Relaxed structures: P63/mmc Sm(0001) on Pm-3m Ba3SnO(110)

11 cells of Sm(0001) on 3 of Ba3SnO(110), with [5-4-10] along [1-11]; the film is strained by +3.2% and −3.2% in the plane and +0.0% along its normal. The learned potential PET-MAD placed the film on the substrate, for up to three pairs of terminations. DFT then relaxed up to 6 Å on each side of the interface, with the rest of the substrate held and the rest of the film rigid, and the same atoms of each slab alone.

The interface (Ba27O9Sm44Sn9), relaxed in r2SCAN+rVV10:
89
Lattice="5.4378 7.6901 0 -10.8755 7.6901 0 0 0 35.84" pbc="T T F"
Ba -8.161 6.254 6.993
Ba -2.723 6.254 6.993
Ba 2.715 6.254 6.993
Ba -0.005 3.695 8.342
Ba -5.443 11.385 8.342
Ba -0.005 11.385 8.342
O -2.721 4.202 8.438
O 2.717 4.202 8.438
O -2.721 11.893 8.438
Sn -5.439 7.58 8.658
Sn -0.001 7.58 8.658
Sn -5.439 15.27 8.658
Ba -8.156 9.461 10.209
Ba -2.718 9.461 10.209
Ba 2.719 9.461 10.209
Ba -2.718 5.558 10.624
Ba 2.719 5.558 10.624
Ba -2.718 13.248 10.624
Ba 0 0 12.333
Sn -5.438 3.845 12.333
Sn 0 3.845 12.333
O -8.157 7.69 12.333
Ba -5.438 7.69 12.333
O -2.719 7.69 12.333
Ba 0 7.69 12.333
O 2.719 7.69 12.333
Sn -5.438 11.535 12.333
Ba 2.717 5.545 14.056
Ba -2.813 5.564 14.064
Ba -2.592 13.171 14.058
Ba -2.661 9.468 14.434
Ba -8.22 9.47 14.515
Ba 2.753 9.499 14.541
O -8.05 11.645 15.945
O -2.695 4.02 16.005
O -2.811 11.582 15.958
Sn 0.113 7.639 16.15
Sn -5.525 7.506 16.163
Ba -0.047 3.859 16.369
Ba -5.414 11.027 16.535
Ba 0.068 11.266 16.61
Sn -0.097 0.441 17.183
Ba -8.279 5.865 17.544
Ba 2.764 5.819 17.648
Ba -2.677 6.161 17.557
Sm 0.61 8.231 19.525
Sm -5.486 7.549 19.63
Sm -8.907 9.213 19.586
Sm -1.613 2.522 19.905
Sm -2.605 9.791 20.071
Sm 4.871 6.922 20.24
Sm -4.927 4.099 20.626
Sm -5.858 11.038 20.551
Sm 1.425 4.796 20.729
Sm -1.835 6.04 20.744
Sm -2.853 13.19 20.904
Sm 2.728 8.008 22.752
Sm 0.352 2.357 22.906
Sm -7.105 8.713 22.894
Sm -0.636 9.367 22.945
Sm -3.701 7.418 22.977
Sm -2.913 3.788 23.208
Sm -3.987 10.83 23.252
Sm -7.401 12.269 23.29
Sm -4.528 14.399 23.42
Sm -6.379 5.247 23.478
Sm -0.021 5.973 23.495
Sm -1.657 2.268 26.141
Sm -5.117 3.666 26.141
Sm 1.309 4.365 26.141
Sm -2.151 5.763 26.141
Sm 4.275 6.463 26.141
Sm -5.612 7.162 26.141
Sm 0.815 7.861 26.141
Sm -9.072 8.56 26.141
Sm -2.645 9.259 26.141
Sm -6.106 10.657 26.141
Sm -3.14 12.755 26.141
Sm -0.283 0.689 28.921
Sm -0.777 4.184 28.921
Sm -4.238 5.582 28.921
Sm 2.189 6.282 28.921
Sm -7.698 6.981 28.921
Sm -1.272 7.68 28.921
Sm -4.732 9.078 28.921
Sm 1.694 9.777 28.921
Sm -8.192 10.476 28.921
Sm -1.766 11.175 28.921
Sm -5.226 12.573 28.921

The strained slab of P63/mmc Sm(0001) alone (Sm44), relaxed in r2SCAN+rVV10:
44
Lattice="5.4378 7.6901 0 -10.8755 7.6901 0 0 0 21.6" pbc="T T F"
Sm -1.594 2.27 6.498
Sm -5.053 3.668 6.495
Sm 1.373 4.367 6.496
Sm -2.09 5.765 6.498
Sm 4.339 6.465 6.497
Sm -5.547 7.163 6.499
Sm 0.879 7.862 6.493
Sm -9.009 8.561 6.496
Sm -2.583 9.259 6.493
Sm -6.044 10.658 6.495
Sm -3.078 12.757 6.501
Sm 0.47 2.433 9.283
Sm -2.993 3.831 9.284
Sm -6.451 5.228 9.284
Sm -0.024 5.928 9.282
Sm -3.485 7.327 9.285
Sm 2.94 8.025 9.283
Sm -6.947 8.724 9.283
Sm -0.519 9.423 9.282
Sm -3.981 10.821 9.283
Sm -7.44 12.22 9.282
Sm -4.475 14.318 9.285
Sm -1.603 2.26 12.248
Sm -5.063 3.658 12.248
Sm 1.363 4.357 12.248
Sm -2.097 5.755 12.248
Sm 4.33 6.454 12.248
Sm -5.557 7.153 12.248
Sm 0.869 7.852 12.248
Sm -9.018 8.551 12.248
Sm -2.591 9.251 12.248
Sm -6.052 10.649 12.248
Sm -3.086 12.746 12.248
Sm -0.229 0.68 15.027
Sm -0.723 4.176 15.027
Sm -4.184 5.574 15.027
Sm 2.243 6.273 15.027
Sm -7.644 6.972 15.027
Sm -1.217 7.671 15.027
Sm -4.678 9.069 15.027
Sm 1.749 9.768 15.027
Sm -8.138 10.468 15.027
Sm -1.712 11.167 15.027
Sm -5.172 12.565 15.027
